Relaxed structures from a DFT study of the aqueous cleavage of the Si-O bond of Si(NH2)3-OSiH3 (a cluster model of silicon oxynitride) by F⁻; 3 further explicit waters

They can include metastable forms and fragments. Learned potentials proposed many of the starting structures.

The reactants' complex (1 F, 15 H, 3 N, 4 O and 2 Si atoms, charge -1, singlet), relaxed in B3LYP-D4 in a continuum of water:
25
pbc="F F F"
N 0.424 0.077 -1.558
Si -0.788 -0.185 -0.364
N -0.692 1.079 0.8
N -0.476 -1.686 0.415
O -2.285 -0.226 -1.057
Si -3.539 0.644 -1.665
F 3.367 -0.111 1.566
O 1.176 0.368 2.931
O 2.698 1.491 -0.405
O 2.385 -2.257 0.416
H 0.179 0.654 -2.364
H 0.935 -0.745 -1.881
H -1.536 1.319 1.321
H -0.22 1.937 0.514
H -0.628 -1.719 1.423
H -0.868 -2.529 -0.007
H -3.191 1.176 -3.006
H -4.714 -0.251 -1.779
H -3.864 1.778 -0.764
H 2.02 0.185 2.437
H 0.528 0.591 2.224
H 1.915 1.037 -0.795
H 2.974 0.898 0.343
H 2.782 -1.456 0.851
H 1.419 -2.07 0.402

The products' complex (1 F, 15 H, 3 N, 4 O and 2 Si atoms, charge -1, singlet), relaxed in B3LYP-D4 in a continuum of water:
25
pbc="F F F"
N 0.983 -0.007 -1.558
Si -1.036 0.296 -1.554
N -1.031 -0.228 -3.198
N -0.718 1.925 -0.987
O 0.244 -0.769 1.846
Si 0.048 -1.867 3.005
F -2.728 0.602 -1.619
O -0.741 1.749 1.881
O 2.441 0.382 1.069
O -1.197 -0.871 -0.374
H 1.45 0.201 -0.661
H 1.466 0.546 -2.272
H -0.203 -0.442 -3.744
H -0.397 0.822 1.972
H -1.446 2.609 -1.184
H 0.191 2.348 -1.166
H -0.695 -1.337 4.194
H -0.723 -3.066 2.545
H 1.347 -2.391 3.536
H -1.863 -0.153 -3.773
H -0.759 1.871 0.898
H 1.192 -0.988 -1.762
H 3.148 -0.279 1.043
H -0.606 -0.843 0.433
H 1.634 -0.109 1.428

An intermediate (1 F, 15 H, 3 N, 4 O and 2 Si atoms, charge -1, singlet), relaxed in B3LYP-D4 in a continuum of water:
25
pbc="F F F"
N -1.427 0.082 0.254
Si 0.036 0.854 -0.364
N 0.388 2.513 0.125
N 1.043 0.008 -1.55
O 1.005 0.221 0.984
Si 1.347 -1.199 1.682
F -0.933 1.477 -1.708
O -1.623 3.286 1.884
O 0.529 -2.629 -2.16
O -1.783 -2.578 -0.571
H -1.472 -0.039 1.264
H -1.002 -2.726 -1.148
H 1.245 2.645 0.661
H 0.339 3.216 -0.611
H 1.023 0.408 -2.487
H 2.016 -0.108 -1.27
H 2.396 -1 2.72
H 0.162 -1.802 2.356
H 1.862 -2.208 0.713
H -0.903 2.991 1.249
H -2.218 2.524 1.94
H -1.659 -1.632 -0.274
H 0.704 -1.666 -1.912
H 1.229 -3.127 -1.711
H -2.303 0.49 -0.068

A reactant or product on its own (9 H, 3 N, 1 O and 2 Si atoms, singlet), relaxed in B3LYP-D4 in a continuum of water:
15
pbc="F F F"
N 0.515 0.556 1.552
Si 0.456 -0.465 0.17
N 1.905 -0.155 -0.669
N 0.337 -2.172 0.287
O -0.969 -0.055 -0.574
Si -1.861 1.277 -0.934
H 1.341 0.54 2.148
H -0.322 0.682 2.118
H 2.292 0.783 -0.733
H 2.198 -0.735 -1.451
H 1.093 -2.695 0.724
H -0.562 -2.594 0.513
H -2.486 1.834 0.292
H -1.013 2.325 -1.558
H -2.925 0.875 -1.884
